Relaxed structures from a DFT study of these cases:
- C on Si's site with added H near the interface of SiO2 on Si(001)
- C on Si's site near the interface of SiO2 on Si(001)

They can include metastable forms and reference structures, such as a clean host or a free molecule. Learned potentials proposed many of the starting structures, and made any amorphous part.

A periodic cell (CH6O86Si165), relaxed in HSE06:
258
Lattice="12.1738 0 0 0 12.1738 0 -0.3008 0.1299 29.8115" pbc="T T T"
O 0.974 8.331 0.045
O 5.992 6.082 0.144
Si 9.376 11.269 0.134
O 3.834 1.378 0.268
Si 2.47 8.955 0.427
O 10.438 10.123 0.524
Si 2.28 0.925 0.581
Si 5.314 1.915 0.734
Si 4.501 5.559 0.658
Si 7.478 6.624 0.709
Si 11.73 7.689 0.665
Si 7.137 10.572 0.666
Si 11.918 3.913 0.785
Si 9.572 3.298 0.943
O 9.868 0.336 1.028
Si 2.339 10.982 1.718
Si 3.53 7.343 1.846
Si 6.131 0.077 1.967
Si 1.126 2.433 1.99
Si 12.106 5.88 2.019
Si 7.221 8.596 1.969
Si 10.919 9.444 1.957
Si 4.835 3.74 2.091
Si 8.423 4.975 2.081
Si 9.667 1.401 2.254
Si 0.53 10.417 3.199
Si 4.19 11.556 3.183
Si 2.934 3.142 3.343
Si 1.776 6.645 3.284
Si 5.337 8.01 3.267
Si 6.649 4.284 3.446
Si 10.257 5.56 3.426
Si 9.054 9.099 3.37
Si 7.817 0.688 3.476
Si 11.589 1.78 3.483
Si 3.556 1.22 4.59
Si 1.137 8.549 4.572
Si 10.879 3.679 4.726
Si 2.371 4.919 4.745
Si 5.999 6.181 4.671
Si 4.768 9.799 4.664
Si 8.454 10.964 4.714
Si 7.208 2.479 4.827
Si 9.66 7.347 4.797
Si -0.041 12.107 4.757
Si 1.789 0.61 6.044
Si 11.533 7.973 6.047
Si 2.941 9.153 5.999
Si 5.336 1.822 6.057
Si 9.064 3.08 6.117
Si 0.527 4.307 6.071
Si 4.207 5.529 6.062
Si 7.806 6.736 6.092
Si 6.61 10.357 6.053
Si 10.272 11.565 6.089
Si 9.68 1.243 7.439
Si 1.148 2.455 7.39
Si 4.779 3.674 7.4
Si -0.067 6.136 7.416
Si 3.572 7.351 7.403
Si 10.885 9.754 7.446
Si 2.363 10.963 7.402
Si 5.983 12.176 7.418
Si 8.421 4.909 7.455
Si 7.221 8.549 7.457
Si 7.825 0.631 8.754
Si 11.508 1.885 8.786
Si 2.964 3.07 8.754
Si 6.579 4.28 8.795
Si 10.275 5.525 8.775
Si 1.758 6.726 8.77
Si 5.389 7.93 8.797
Si 9.069 9.128 8.818
Si 0.535 10.397 8.774
Si 4.166 11.542 8.791
Si -0.077 0.055 10.126
Si 3.569 1.237 10.104
Si 7.233 2.457 10.121
Si 2.382 4.891 10.119
Si 1.119 8.552 10.108
Si 8.43 10.986 10.117
Si 10.923 3.732 10.161
Si 5.955 6.099 10.185
Si 9.672 7.285 10.193
Si 4.759 9.721 10.172
Si 1.746 0.661 11.477
Si 5.401 1.839 11.456
Si 9.065 3.099 11.463
Si 0.609 4.342 11.535
Si 7.814 6.67 11.519
Si 11.534 7.897 11.525
Si 2.911 9.075 11.514
Si 6.598 10.383 11.472
Si 10.256 11.618 11.459
Si 4.117 5.507 11.584
Si 9.675 1.29 12.811
Si 4.82 3.636 12.85
Si 7.117 8.518 12.786
Si 10.812 9.751 12.764
Si 2.318 10.958 12.756
Si 6 12.216 12.835
Si 1.202 2.492 12.873
Si 8.494 4.867 12.908
Si 0.217 6.188 12.98
Si 3.282 7.25 13.015
Si 8.948 9.165 14.1
Si 0.515 10.241 14.066
Si 4.12 11.585 14.116
Si 7.843 0.723 14.171
Si 11.503 1.895 14.17
Si 10.445 5.513 14.152
C 1.734 6.705 14.161
Si 5.268 7.942 14.156
Si 3.022 3.109 14.271
Si 6.604 4.229 14.274
Si 2.342 5.185 15.324
Si 1.186 8.263 15.306
Si 9.7 7.355 15.382
Si 8.386 11.031 15.446
Si -0.093 12.133 15.353
Si 5.959 6.16 15.482
Si 4.776 9.8 15.513
Si 3.561 1.138 15.621
Si 10.903 3.695 15.604
Si 7.143 2.378 15.737
Si 7.931 6.585 16.636
Si 11.369 8.317 16.709
Si 2.83 9.252 16.698
Si 10.356 11.333 16.672
Si 1.756 12.217 16.749
Si 0.695 4.322 16.789
Si 6.437 10.923 16.756
Si 8.871 3.551 16.865
Si 4.149 5.644 16.862
Si 5.522 1.036 16.977
O 10.971 9.858 17.007
O 8.267 5.056 17.109
O 2.163 10.677 17.113
H 4.387 4.302 17.471
O 0.461 5.646 17.687
O 1.222 3.196 17.85
O 7.867 7.642 17.877
H 10.146 12.083 17.938
O 3.065 8.429 18.11
O 1.342 0.635 18.212
O 6.851 10.15 18.155
O 11.437 7.785 18.253
O 9.223 3.116 18.404
Si 4.122 7.289 18.599
Si 11.718 6.315 18.822
Si 7.016 8.667 18.783
Si 1.622 2.052 18.921
O 5.538 8.027 18.893
O 10.342 5.497 18.955
Si 4.614 1.314 19.192
O 3.213 2.168 19.221
Si 9.639 4.179 19.563
O 4.313 12 19.804
O 3.715 6.714 20.088
O 5.641 2.09 20.174
O 0.367 6.348 20.186
O 7.811 8.821 20.179
O 0.741 2.071 20.282
O 8.374 4.666 20.406
O 10.722 3.452 20.473
H 2.114 11.021 20.615
O 6.068 5.745 20.793
H 2.382 7.983 21.038
O 10.596 0.892 21.086
O 8.008 1.46 21.097
Si 11.53 2.229 21.105
O 8.732 11.14 21.101
Si 3.45 11.401 21.067
Si 4.69 6.37 21.36
Si 6.554 2.017 21.505
Si 7.256 4.929 21.514
Si 8.111 9.701 21.505
Si 9.134 0.432 21.631
Si 0.523 6.98 21.655
O 1.7 8.079 21.706
O 4.191 10.119 21.711
O 6.714 3.516 22.083
O 11.316 7.689 22.065
O 3.348 0.376 22.205
O 5.029 7.715 22.176
O 3.996 5.248 22.287
O 6.71 9.826 22.285
O 9.171 9.028 22.498
O 5.86 1.086 22.643
O 11.797 2.667 22.641
O 0.795 5.725 22.634
Si 5.229 9.264 22.587
O 7.77 5.809 22.772
O 9.08 0.49 23.249
Si 4.336 1.152 23.213
O 3.903 2.7 23.169
O 9.979 4.577 23.185
Si 10.365 8.248 23.224
Si 3.882 4.252 23.557
Si 11.023 3.506 23.793
Si 8.957 5.636 23.857
O 9.718 7.036 24.087
Si 1.085 5.321 24.159
O 11.245 9.158 24.239
O 5.01 9.42 24.191
O 2.468 4.527 24.267
O 11.329 0.238 24.481
Si 9.875 0.922 24.578
O 5.05 4.541 24.644
O 4.242 0.471 24.687
O 10.122 2.511 24.688
O -0.07 4.31 24.684
O 1.142 6.662 25.038
O 1.709 11.994 24.988
O 4.805 7.064 25.157
O 8.417 5.099 25.274
Si 5.44 8.515 25.467
O 7.062 8.511 25.642
Si 0.236 12.151 25.635
Si 4.953 5.617 25.849
Si 3.098 12.284 25.776
O 9.087 0.456 25.89
Si 11.177 9.371 25.851
O 9.593 9.412 26.145
O -0.24 10.741 26.31
Si 1.132 7.372 26.483
O 2.266 8.526 26.514
O 0.333 1.3 26.607
O 11.878 8.129 26.636
Si 7.767 5.082 26.747
O 6.294 5.735 26.726
Si 8.074 9.276 26.656
O 3.318 11.012 26.741
O 2.924 1.395 26.753
O 3.697 5.218 26.763
O 7.481 10.773 26.834
O 4.815 8.989 26.887
O 7.477 3.573 27.223
Si 8.312 12.113 27.191
Si 3.321 9.487 27.268
Si 1.576 1.924 27.487
O 1.766 3.546 27.641
O 1.414 6.204 27.587
O 7.315 1.06 27.766
Si 2.502 5.001 27.817
O 8.73 5.907 27.76
O 8.158 8.488 28.063
Si 7.308 2.529 28.434
O 9.342 11.739 28.38
Si 8.739 7.164 28.813
O 1.3 1.219 28.919
O 3.01 9.392 28.857
H -0.159 4.273 29.186
H 6.04 10.488 29.242
O 5.915 2.587 29.274
O 3.191 5.171 29.276
O 8.571 2.827 29.389
O 10.265 7.435 29.354

A periodic cell (CH7O86Si165, charge -1), relaxed in r2SCAN:
259
Lattice="12.1738 0 0 0 12.1738 0 -0.3008 0.1299 29.8115" pbc="T T T"
O 0.961 8.338 0.004
O 5.971 6.086 0.103
Si 9.356 11.266 0.114
O 3.806 1.409 0.21
Si 2.457 8.961 0.406
Si 2.257 0.938 0.543
O 10.415 10.106 0.482
Si 4.483 5.566 0.64
Si 11.721 7.691 0.639
Si 7.113 10.582 0.635
Si 5.286 1.94 0.698
Si 11.904 3.926 0.734
Si 7.459 6.629 0.679
Si 9.556 3.3 0.898
O 9.875 0.326 1.009
Si 2.32 10.996 1.682
Si 3.516 7.354 1.826
Si 6.111 0.098 1.926
Si 7.205 8.604 1.937
Si 10.905 9.448 1.929
Si 1.111 2.452 1.951
Si 8.41 4.98 2.044
Si 12.096 5.883 1.99
Si 4.821 3.753 2.074
Si 9.658 1.411 2.222
Si 4.17 11.579 3.149
Si 5.325 8.025 3.244
Si 0.512 10.435 3.169
Si 2.915 3.161 3.316
Si 1.761 6.659 3.263
Si 9.039 9.113 3.342
Si 7.8 0.707 3.439
Si 6.64 4.3 3.419
Si 10.243 5.572 3.397
Si 11.574 1.804 3.455
Si 1.122 8.567 4.549
Si 3.541 1.243 4.563
Si 4.748 9.822 4.63
Si 10.865 3.697 4.71
Si 2.36 4.936 4.728
Si 5.992 6.196 4.651
Si 8.437 10.984 4.682
Si 12.121 12.131 4.726
Si 7.202 2.498 4.799
Si 9.647 7.361 4.772
Si 1.776 0.636 6.018
Si 5.326 1.854 6.027
Si 4.198 5.549 6.045
Si 11.519 7.993 6.028
Si 2.928 9.176 5.978
Si 6.585 10.384 6.019
Si 9.051 3.096 6.104
Si 0.516 4.327 6.055
Si 7.797 6.751 6.075
Si 10.257 11.592 6.059
Si 5.978 0.04 7.384
Si 9.674 1.262 7.43
Si 1.142 2.478 7.378
Si 4.774 3.699 7.388
Si 8.412 4.924 7.449
Si 12.094 6.155 7.402
Si 3.561 7.372 7.386
Si 7.188 8.573 7.421
Si 10.871 9.785 7.418
Si 2.356 10.995 7.375
Si 7.812 0.657 8.743
Si 2.959 3.099 8.744
Si 0.524 10.44 8.744
Si 11.505 1.911 8.779
Si 6.57 4.3 8.799
Si 10.268 5.541 8.771
Si 1.747 6.746 8.756
Si 5.376 7.943 8.791
Si 9.03 9.169 8.767
Si 4.165 11.591 8.754
Si -0.067 0.09 10.129
Si 3.576 1.272 10.096
Si 7.235 2.476 10.128
Si 2.375 4.913 10.119
Si 9.607 7.331 10.131
Si 1.105 8.592 10.064
Si 4.768 9.777 10.123
Si 8.418 11.01 10.104
Si 10.935 3.753 10.172
Si 5.928 6.107 10.204
Si 11.452 7.983 11.416
Si 2.918 9.155 11.432
Si 10.244 11.663 11.443
Si 1.759 0.723 11.487
Si 5.403 1.857 11.468
Si 9.074 3.121 11.472
Si 7.801 6.683 11.519
Si 6.596 10.384 11.47
Si 0.615 4.386 11.559
Si 4.086 5.516 11.62
Si 10.79 9.803 12.742
Si 2.324 10.996 12.735
Si 9.693 1.319 12.83
Si 0.116 6.329 12.844
Si 7.086 8.509 12.807
Si 6.009 12.214 12.836
Si 1.247 2.538 12.932
Si 4.807 3.622 12.9
Si 8.509 4.887 12.92
Si 3.248 7.366 12.924
C 1.565 7.075 13.87
Si 0.482 10.373 14.043
Si 8.94 9.18 14.089
Si 4.169 11.454 14.11
Si 7.855 0.728 14.177
Si 11.526 1.941 14.198
Si 10.468 5.56 14.152
Si 5.237 7.872 14.187
Si 6.629 4.215 14.285
Si 3.117 2.908 14.394
H 1.868 6.218 14.532
Si 1.131 8.422 15.198
Si 9.708 7.392 15.386
Si 8.398 11.033 15.448
Si -0.076 12.196 15.41
Si 5.971 6.106 15.527
Si 4.814 9.721 15.549
Si 3.627 0.948 15.629
Si 11.016 3.762 15.618
Si 7.197 2.381 15.759
Si 2.724 4.671 15.805
Si 7.957 6.583 16.636
Si 11.387 8.36 16.684
Si 2.829 9.165 16.66
Si 10.356 11.354 16.692
Si 6.467 10.899 16.786
Si 1.799 12.122 16.813
Si 8.967 3.568 16.864
Si 5.567 1.015 16.997
Si 0.828 4.161 16.963
O 8.356 5.071 17.129
O 10.95 9.878 17.08
Si 4.487 5.334 17.175
O 2.165 10.569 17.185
O 0.594 5.588 17.72
O 7.852 7.6 17.916
H 10.109 12.12 17.944
H 5.291 4.364 17.991
O 3.056 8.215 17.996
O 0.857 3.079 18.207
O 11.523 7.751 18.197
O 6.912 10.14 18.19
O 1.399 0.525 18.289
O 9.316 3.115 18.407
Si 4.173 7.191 18.61
Si 11.834 6.299 18.805
Si 7.017 8.646 18.811
O 5.512 8.075 18.934
O 10.459 5.48 19.01
Si 1.574 1.927 19.063
Si 4.603 1.331 19.185
O 3.179 2.155 19.241
Si 9.746 4.152 19.584
O 4.338 12 19.798
O 3.731 6.714 20.136
O 5.601 2.127 20.196
O 0.473 6.414 20.18
O 7.802 8.777 20.224
O 8.462 4.633 20.426
O 0.798 1.829 20.491
O 10.815 3.389 20.5
H 2.141 10.989 20.588
O 6.108 5.731 20.781
Si 3.472 11.377 21.042
O 10.571 0.844 21.147
O 7.986 1.443 21.061
H 2.449 7.983 21.149
O 8.708 11.118 21.125
Si 11.551 2.145 21.188
Si 4.731 6.351 21.373
Si 6.548 2.028 21.497
Si 7.31 4.923 21.496
Si 8.11 9.672 21.533
Si 9.09 0.417 21.644
Si 0.572 6.967 21.679
O 4.212 10.085 21.679
O 1.784 8.022 21.846
O 6.754 3.519 22.092
O 11.36 7.691 22.067
O 3.358 0.341 22.197
O 5.084 7.686 22.207
O 4.042 5.226 22.308
O 6.724 9.818 22.342
O 9.188 9.008 22.52
O 5.867 1.089 22.644
O 0.761 5.671 22.637
Si 5.236 9.247 22.59
O 11.786 2.607 22.726
O 7.807 5.832 22.749
Si 4.336 1.133 23.2
O 3.886 2.68 23.174
O 9.988 4.556 23.198
Si 10.401 8.238 23.227
O 9.003 0.518 23.264
Si 3.888 4.232 23.571
Si 11.012 3.485 23.843
Si 8.976 5.639 23.849
O 9.77 7.021 24.102
Si 1.073 5.3 24.168
O 11.272 9.165 24.24
O 4.967 9.421 24.19
O 2.471 4.527 24.279
O 11.275 0.217 24.468
Si 9.827 0.923 24.584
O 4.237 0.448 24.676
O 10.091 2.508 24.743
O -0.074 4.292 24.73
O 5.05 4.501 24.677
O 1.115 6.659 25.028
O 1.681 11.992 24.96
O 4.795 7.044 25.131
O 8.397 5.111 25.257
Si 5.422 8.5 25.447
O 7.049 8.494 25.604
Si 0.206 12.155 25.61
Si 3.076 12.275 25.75
Si 11.167 9.382 25.849
O 9.038 0.446 25.889
Si 4.945 5.61 25.852
O 9.574 9.43 26.114
O -0.252 10.752 26.319
Si 1.107 7.373 26.474
O 2.249 8.522 26.491
O 0.303 1.32 26.562
O 11.854 8.135 26.644
Si 8.054 9.267 26.624
O 2.9 1.393 26.723
Si 7.754 5.077 26.732
O 6.282 5.743 26.739
O 3.301 11.004 26.719
O 3.678 5.241 26.767
O 7.436 10.754 26.82
O 4.805 8.969 26.875
O 7.462 3.554 27.177
Si 3.311 9.478 27.247
Si 8.261 12.098 27.183
Si 1.55 1.929 27.453
O 1.746 3.55 27.613
O 1.384 6.208 27.586
O 7.257 1.041 27.761
Si 2.475 5.006 27.81
O 8.729 5.883 27.752
O 8.146 8.472 28.026
Si 7.277 2.525 28.402
O 9.312 11.736 28.357
Si 8.729 7.155 28.792
O 3.004 9.387 28.836
O 1.265 1.215 28.881
H -0.171 4.299 29.136
O 5.881 2.628 29.235
H 6.027 10.496 29.201
O 3.157 5.162 29.274
O 10.258 7.436 29.322
O 8.55 2.808 29.35

A periodic cell (CH7O86Si165, charge -1), relaxed in r2SCAN:
259
Lattice="12.1738 0 0 0 12.1738 0 -0.3008 0.1299 29.8115" pbc="T T T"
O 0.984 8.315 0.005
O 5.99 6.056 0.106
Si 9.373 11.239 0.107
O 3.835 1.372 0.217
Si 2.479 8.94 0.41
Si 2.283 0.911 0.548
O 10.436 10.088 0.486
Si 4.5 5.541 0.645
Si 11.742 7.668 0.639
Si 7.13 10.55 0.635
Si 5.312 1.904 0.712
Si 11.927 3.896 0.748
Si 7.476 6.604 0.683
Si 9.578 3.275 0.905
O 9.877 0.308 0.996
Si 2.342 10.967 1.694
Si 3.534 7.327 1.834
Si 6.132 0.061 1.939
Si 7.218 8.573 1.944
Si 10.922 9.421 1.931
Si 1.135 2.415 1.96
Si 8.426 4.951 2.049
Si 12.114 5.859 1.993
Si 4.836 3.722 2.079
Si 9.675 1.379 2.223
Si 0.532 10.395 3.177
Si 4.194 11.537 3.166
Si 2.937 3.119 3.331
Si 1.78 6.623 3.272
Si 5.341 7.991 3.258
Si 9.055 9.074 3.343
Si 7.824 0.668 3.448
Si 6.655 4.264 3.429
Si 10.261 5.537 3.401
Si 11.598 1.755 3.455
Si 3.561 1.196 4.58
Si 1.138 8.527 4.562
Si 10.892 3.652 4.7
Si 2.376 4.896 4.738
Si 6.004 6.159 4.663
Si 4.771 9.78 4.657
Si 8.453 10.939 4.687
Si -0.037 12.084 4.737
Si 7.216 2.456 4.808
Si 9.662 7.324 4.778
Si 1.792 0.581 6.034
Si 5.344 1.797 6.048
Si 11.533 7.947 6.04
Si 2.943 9.129 5.997
Si 6.617 10.342 6.047
Si 9.084 3.047 6.091
Si 0.529 4.283 6.063
Si 4.212 5.503 6.061
Si 7.812 6.717 6.084
Si 10.271 11.528 6.064
Si 9.674 1.198 7.415
Si 1.146 2.424 7.38
Si 4.787 3.644 7.4
Si 8.452 4.878 7.425
Si -0.063 6.112 7.415
Si 3.576 7.325 7.407
Si 10.887 9.73 7.443
Si 2.364 10.938 7.405
Si 5.985 12.157 7.425
Si 7.229 8.535 7.456
Si 7.832 0.612 8.766
Si 11.496 1.828 8.76
Si 2.959 3.042 8.75
Si 6.626 4.237 8.761
Si 10.279 5.504 8.779
Si 1.761 6.694 8.778
Si 5.4 7.911 8.798
Si 9.077 9.105 8.831
Si 0.535 10.367 8.78
Si 4.166 11.514 8.801
Si 3.55 1.21 10.115
Si 7.245 2.44 10.146
Si 10.908 3.668 10.118
Si 2.385 4.853 10.129
Si 6.029 6.057 10.127
Si 1.122 8.527 10.12
Si 8.429 10.967 10.135
Si -0.081 12.198 10.139
Si 9.699 7.272 10.221
Si 4.745 9.692 10.194
Si 1.734 0.618 11.514
Si 5.385 1.825 11.457
Si 9.08 3.107 11.497
Si 0.567 4.256 11.492
Si 4.209 5.47 11.493
Si 7.828 6.665 11.537
Si 6.59 10.36 11.49
Si 10.252 11.602 11.488
Si 11.568 7.854 11.569
Si 2.906 9.02 11.55
Si 9.685 1.294 12.848
Si 4.831 3.635 12.844
Si 7.096 8.502 12.827
Si 10.795 9.723 12.793
Si 2.286 10.905 12.809
Si 5.961 12.199 12.836
Si 1.196 2.461 12.909
Si 0.3 6.074 12.944
Si 3.326 7.104 12.932
Si 8.543 4.901 12.965
C 1.955 6.2 13.779
Si 7.797 0.752 14.146
Si 8.93 9.169 14.141
Si 0.412 10.37 14.14
Si 10.509 5.598 14.23
Si 5.218 7.917 14.167
Si 4.094 11.546 14.153
Si 11.49 1.925 14.259
Si 3.052 3.07 14.29
Si 6.609 4.241 14.282
Si 2.371 5.132 15.244
H 0.949 7.47 15.279
Si 8.306 11.067 15.412
Si 5.949 6.164 15.507
Si 9.731 7.441 15.511
Si 12 12.164 15.491
Si 3.564 1.146 15.606
Si 4.687 9.755 15.568
Si 7.138 2.392 15.745
Si 10.919 3.754 15.67
Si 0.83 8.825 15.848
Si 7.921 6.589 16.658
Si 1.75 0.2 16.812
Si 0.703 4.511 16.819
Si 6.381 10.912 16.759
Si 10.131 11.526 16.782
Si 8.871 3.556 16.887
Si 4.105 5.704 16.868
Si 2.767 9.481 16.939
Si 5.509 1.047 16.979
O 8.252 5.058 17.148
Si 11.055 8.657 17.103
O 2.386 10.994 17.443
O 10.401 10.086 17.54
H 4.346 4.403 17.567
O 0.355 5.933 17.557
H 9.839 0.375 17.822
O 7.832 7.621 17.927
O 1.194 0.963 18.143
O 1.254 3.567 18.061
O 6.854 10.163 18.162
O 3.038 8.556 18.283
O 9.199 3.105 18.438
Si 4.09 7.353 18.63
O 11.216 7.915 18.554
Si 11.662 6.395 18.836
Si 7.004 8.683 18.806
O 10.356 5.466 18.936
Si 1.612 2.276 18.968
O 5.516 8.071 18.96
Si 4.613 1.373 19.183
O 3.214 2.233 19.241
Si 9.624 4.183 19.575
O 4.337 12.058 19.816
O 3.688 6.724 20.109
O 5.644 2.155 20.169
O 0.385 6.305 20.165
O 7.81 8.84 20.201
O 0.768 2.194 20.358
O 8.361 4.711 20.404
O 10.677 3.481 20.543
H 2.13 11.047 20.582
O 6.039 5.744 20.798
H 2.366 7.978 21.031
Si 3.46 11.43 21.046
O 10.624 0.918 21.099
O 8.021 1.494 21.068
Si 11.534 2.277 21.146
O 8.745 11.167 21.108
Si 4.673 6.389 21.37
Si 6.565 2.046 21.49
Si 7.245 4.955 21.517
Si 8.123 9.727 21.513
Si 9.146 0.468 21.617
Si 0.524 6.933 21.641
O 1.698 8.039 21.722
O 4.202 10.143 21.692
O 6.733 3.534 22.109
O 11.306 7.634 22.055
O 3.336 0.387 22.206
O 5.044 7.737 22.177
O 3.979 5.282 22.324
O 6.725 9.859 22.31
O 9.192 9.049 22.502
O 5.87 1.09 22.614
O 0.789 5.68 22.632
Si 5.237 9.291 22.578
O 11.788 2.682 22.698
O 7.758 5.855 22.766
O 9.067 0.544 23.237
Si 4.347 1.158 23.195
O 3.918 2.71 23.157
O 9.96 4.588 23.2
Si 10.379 8.241 23.212
Si 3.877 4.255 23.57
Si 11.002 3.528 23.835
Si 8.939 5.661 23.856
O 9.716 7.053 24.104
Si 1.081 5.313 24.168
O 11.282 9.15 24.214
O 4.997 9.444 24.185
O 2.455 4.498 24.29
O 11.325 0.248 24.449
Si 9.871 0.938 24.572
O 4.262 0.472 24.671
O 10.111 2.527 24.737
O -0.095 4.341 24.729
O 5.047 4.532 24.664
O 1.157 6.675 25.02
O 1.717 11.996 24.957
O 4.805 7.065 25.124
O 8.379 5.111 25.261
Si 5.443 8.516 25.441
O 7.069 8.493 25.6
Si 0.24 12.16 25.599
Si 4.947 5.632 25.849
Si 11.186 9.378 25.824
Si 3.108 12.284 25.751
O 9.087 0.434 25.873
O 9.596 9.424 26.1
O -0.233 10.751 26.285
Si 1.132 7.379 26.471
O 2.272 8.529 26.498
O 0.333 1.314 26.566
O 11.875 8.137 26.625
Si 8.079 9.262 26.618
O 2.929 1.4 26.726
Si 7.747 5.081 26.741
O 6.279 5.755 26.744
O 3.329 11.011 26.721
O 3.679 5.256 26.758
O 7.466 10.754 26.803
O 4.83 8.981 26.872
O 7.453 3.562 27.193
Si 8.3 12.092 27.168
Si 3.335 9.485 27.253
Si 1.576 1.925 27.459
O 1.762 3.548 27.614
O 1.393 6.209 27.583
O 7.3 1.04 27.738
O 8.735 5.882 27.749
Si 2.486 5.008 27.809
O 8.173 8.472 28.024
O 9.338 11.713 28.35
Si 7.302 2.513 28.406
Si 8.745 7.151 28.794
O 3.028 9.383 28.841
O 1.295 1.203 28.884
H -0.149 4.261 29.148
O 5.912 2.587 29.25
H 6.039 10.465 29.205
O 8.582 2.797 29.344
O 3.173 5.154 29.271
O 10.277 7.419 29.321
